Relaxed structures: Pmc21 ScAlN2(110) [wurtzite (10-10)] on F-43m GaAs(110)

2 cells of ScAlN2(110) on 3 of GaAs(110), with [1-10] along [1-1-2]; the film is strained by +2.0% and −0.8% in the plane and −0.9% along its normal. The learned potential PET-MAD placed the film on the substrate, for up to three pairs of terminations. DFT then relaxed up to 6 Å on each side of the interface, with the rest of the substrate held and the rest of the film rigid, and the same atoms of each slab alone.

The interface (28 Al, 36 As, 36 Ga, 56 N and 28 Sc atoms), relaxed in r2SCAN+rVV10:
184
Lattice="3.9949 5.6497 0 -7.9899 5.6497 0 0 0 56" pbc="T T F"
As -0.008 1.229 6.73
As -4.003 6.878 6.73
As -0.008 6.878 6.73
Ga -2.005 2.421 7.399
Ga -6 8.071 7.399
Ga -2.005 8.071 7.399
Ga -0.001 0.015 8.883
Ga -3.996 5.665 8.883
Ga -0.001 5.665 8.883
As -5.995 4.246 8.983
As -2 4.246 8.983
As 1.995 4.246 8.983
As -0.001 1.387 10.949
As -3.996 7.037 10.949
As -0.001 7.037 10.949
Ga -1.998 2.811 10.981
Ga -5.993 8.46 10.981
Ga -1.998 8.46 10.981
Ga 0 0 12.963
As -5.992 4.237 12.963
As -1.998 4.237 12.963
As 1.998 4.237 12.963
Ga -3.995 5.65 12.963
Ga 0 5.65 12.963
As 0 1.412 14.96
Ga -1.998 2.825 14.96
Ga 1.998 2.825 14.96
As -3.995 7.062 14.96
As 0 7.062 14.96
Ga -1.998 8.475 14.96
Ga 0 0 16.958
As -5.992 4.237 16.958
As -1.998 4.237 16.958
As 1.998 4.237 16.958
Ga -3.995 5.65 16.958
Ga 0 5.65 16.958
As 0 1.412 18.955
Ga -1.998 2.825 18.955
Ga 1.998 2.825 18.955
As -3.995 7.062 18.955
As 0 7.062 18.955
Ga -1.998 8.475 18.955
Ga 0 0 20.953
As -5.992 4.237 20.953
As -1.998 4.237 20.953
As 1.998 4.237 20.953
Ga -3.995 5.65 20.953
Ga 0 5.65 20.953
As 0 1.412 22.95
Ga -1.998 2.825 22.95
Ga 1.998 2.825 22.95
As -3.995 7.062 22.95
As 0 7.062 22.95
Ga -1.998 8.475 22.95
As -1.992 4.248 24.948
As 1.973 4.295 24.867
Ga -7.989 5.648 24.917
Ga -4.001 5.614 24.951
Ga -0.014 5.722 25.043
As -2.003 9.838 24.965
Ga -5.909 8.414 26.703
As -0.061 1.591 26.828
Ga -2.001 8.363 26.941
Ga -2.129 2.971 27.024
As -4.017 6.981 26.971
As 0.048 7 27.193
Ga -3.991 10.995 28.222
As 2.18 3.904 28.801
As -2.07 9.784 28.906
As -2.126 4.502 28.953
Ga 0.283 5.262 29.214
Ga -4.282 5.784 29.173
N -4.844 6.28 30.975
N 0.803 5.702 31.078
Sc -4.155 9.439 31.059
Sc -0.796 7.097 31.154
N -0.505 2.796 31.315
Al -2.109 3.843 31.293
Al -6.56 7.133 31.398
N -2.565 8.338 31.709
Sc -1.504 1.159 31.951
Sc -5.331 4.311 32.009
N -2 5.57 32.014
N -7.6 5.657 32.033
N -3.595 2.94 32.063
Al 0.616 4.064 32.093
N -5.795 8.688 32.077
Al -3.44 6.783 32.185
N -1.731 1.626 33.963
Al -3.318 2.65 33.965
N 0.255 4.213 33.997
N -5.693 4.542 34.006
Al -7.321 5.491 33.982
Sc -1.474 5.472 34.003
Sc -5.44 8.337 34.046
N -3.773 6.964 34.052
N -2.874 4.233 34.85
N -6.898 7.102 34.825
Sc -2.383 8.426 34.846
Al -0.397 2.6 34.877
Al -4.361 5.408 34.946
Sc 1.603 5.59 34.921
N -0.602 7.199 34.923
N -4.575 10.032 34.948
N -0.701 2.793 36.803
Sc -2.446 4.082 36.824
N -4.696 5.618 36.803
Sc -6.441 6.907 36.824
Al -0.308 6.934 36.839
Al -4.303 9.759 36.839
N 1.292 5.93 36.895
N -2.703 8.754 36.895
N -3.867 2.882 37.706
N -7.862 5.707 37.706
Al -1.349 1.231 37.764
Al -5.344 4.056 37.764
Sc 0.628 4.192 37.777
N -1.566 5.796 37.798
Sc -3.367 7.017 37.777
N -5.561 8.621 37.798
N -1.659 1.439 39.672
Sc -3.404 2.727 39.694
N -5.654 4.263 39.672
Sc -7.398 5.552 39.694
Al -1.266 5.579 39.708
Al -5.261 8.404 39.708
N 0.334 4.575 39.765
N -3.661 7.4 39.765
Sc -0.329 2.838 40.647
Al 1.689 5.526 40.633
Sc -4.324 5.663 40.647
N -0.829 7.178 40.576
Al -2.306 8.351 40.633
N -4.824 10.003 40.576
N -2.524 4.442 40.668
N -6.519 7.267 40.668
N 1.379 5.734 42.542
N -2.616 8.559 42.542
N -0.623 3.221 42.635
Al -2.224 4.225 42.578
N -4.618 6.046 42.635
Al -6.219 7.05 42.578
Sc -0.366 7.023 42.563
Sc -4.361 9.848 42.563
N -1.787 5.823 43.446
N -5.782 8.648 43.446
Sc -1.287 1.484 43.517
N -3.481 3.087 43.538
Al 0.731 4.172 43.503
Sc -5.282 4.308 43.517
N -7.476 5.912 43.538
Al -3.264 6.997 43.503
Al -3.203 2.859 45.446
N 0.402 4.363 45.4
Al -7.197 5.684 45.446
Sc -1.349 5.654 45.442
N -3.593 7.187 45.4
Sc -5.344 8.479 45.442
N -1.603 1.838 45.516
N -5.598 4.663 45.516
Al -0.222 2.802 46.331
N -2.758 4.445 46.323
Al -4.217 5.627 46.331
Sc 1.709 5.738 46.34
N -6.753 7.269 46.323
Sc -2.286 8.563 46.34
N -0.476 7.387 46.371
N -4.471 10.211 46.371
N -0.538 3.024 48.254
N -4.533 5.849 48.254
Al -0.216 7.157 48.338
Al -4.211 9.982 48.338
Sc -2.319 4.275 48.351
N 1.368 6.103 48.371
Sc -6.314 7.1 48.351
N -2.627 8.928 48.371
Al -1.121 1.361 48.837
Al -5.116 4.186 48.837
N -1.546 6.061 49.103
N -5.54 8.886 49.103
N -3.755 3.094 49.193
N -7.75 5.919 49.193
Sc 0.796 4.34 49.264
Sc -3.199 7.165 49.264

The strained slab of Pmc21 ScAlN2(110) [wurtzite (10-10)] alone (28 Al, 56 N and 28 Sc atoms), relaxed in r2SCAN+rVV10:
112
Lattice="3.9949 5.6497 0 -7.9899 5.6497 0 0 0 32" pbc="T T F"
Sc -0.444 6.817 6.913
Sc -4.439 9.641 6.913
N -0.796 3.051 6.994
N -4.791 5.876 6.994
N 1.133 5.626 7.091
N -2.862 8.45 7.091
Al -2.281 3.971 7.334
Al -6.276 6.796 7.334
Sc -1.432 1.3 7.825
Al 0.552 4.004 7.842
Sc -5.427 4.125 7.825
N -1.922 5.696 7.799
Al -3.443 6.829 7.842
N -5.917 8.521 7.799
N -3.661 2.869 7.919
N -7.656 5.694 7.919
Al -3.334 2.644 9.841
N 0.246 4.179 9.806
Al -7.329 5.468 9.841
Sc -1.463 5.498 9.823
N -3.749 7.004 9.806
Sc -5.458 8.323 9.823
N -1.734 1.661 9.854
N -5.729 4.486 9.854
Al -0.385 2.607 10.725
N -2.883 4.266 10.658
Al -4.38 5.432 10.725
Sc 1.588 5.584 10.723
N -6.878 7.09 10.658
Sc -2.407 8.409 10.723
N -0.608 7.188 10.773
N -4.603 10.013 10.773
N -0.705 2.797 12.633
N -4.7 5.622 12.633
Sc -2.45 4.086 12.655
N 1.288 5.934 12.726
Sc -6.445 6.911 12.655
Al -0.312 6.938 12.669
N -2.707 8.759 12.726
Al -4.307 9.763 12.669
N -3.871 2.887 13.537
N -7.866 5.712 13.537
Al -1.352 1.236 13.594
Al -5.347 4.06 13.594
Sc 0.625 4.197 13.608
N -1.57 5.801 13.629
Sc -3.37 7.022 13.608
N -5.565 8.626 13.629
N -1.662 1.443 15.503
Sc -3.407 2.732 15.524
N -5.657 4.268 15.503
Sc -7.402 5.557 15.524
Al -1.27 5.584 15.539
Al -5.265 8.409 15.539
N 0.331 4.58 15.596
N -3.664 7.405 15.596
N -0.833 7.182 16.407
N -4.828 10.007 16.407
Sc -0.333 2.842 16.478
N -2.527 4.446 16.499
Al 1.685 5.531 16.464
Sc -4.328 5.667 16.478
N -6.522 7.271 16.499
Al -2.31 8.356 16.464
Al -2.228 4.23 18.409
N 1.375 5.738 18.373
Sc -0.37 7.027 18.394
Al -6.223 7.054 18.409
N -2.62 8.563 18.373
Sc -4.365 9.852 18.394
N -0.627 3.225 18.466
N -4.622 6.05 18.466
Sc -1.291 1.488 19.347
Al 0.727 4.176 19.334
Sc -5.286 4.313 19.347
N -1.791 5.828 19.276
Al -3.268 7.001 19.334
N -5.786 8.653 19.276
N -3.485 3.092 19.369
N -7.48 5.917 19.369
N 0.398 4.367 21.23
N -3.597 7.192 21.23
N -1.607 1.843 21.346
Al -3.206 2.863 21.276
N -5.602 4.668 21.346
Al -7.201 5.688 21.276
Sc -1.353 5.659 21.272
Sc -5.348 8.484 21.272
Al -0.226 2.807 22.161
N -2.762 4.449 22.154
Al -4.221 5.631 22.161
Sc 1.705 5.742 22.171
N -6.757 7.274 22.154
N -0.48 7.391 22.202
Sc -2.29 8.567 22.171
N -4.475 10.216 22.202
N -0.542 3.029 24.084
N -4.537 5.853 24.084
Sc -2.323 4.279 24.182
N 1.364 6.107 24.201
Sc -6.318 7.104 24.182
Al -0.22 7.162 24.169
N -2.631 8.932 24.201
Al -4.215 9.987 24.169
Al -1.125 1.366 24.668
Al -5.12 4.19 24.668
N -1.549 6.066 24.934
N -5.544 8.891 24.934
N -3.759 3.099 25.024
N -7.754 5.924 25.024
Sc 0.793 4.345 25.095
Sc -3.202 7.17 25.095
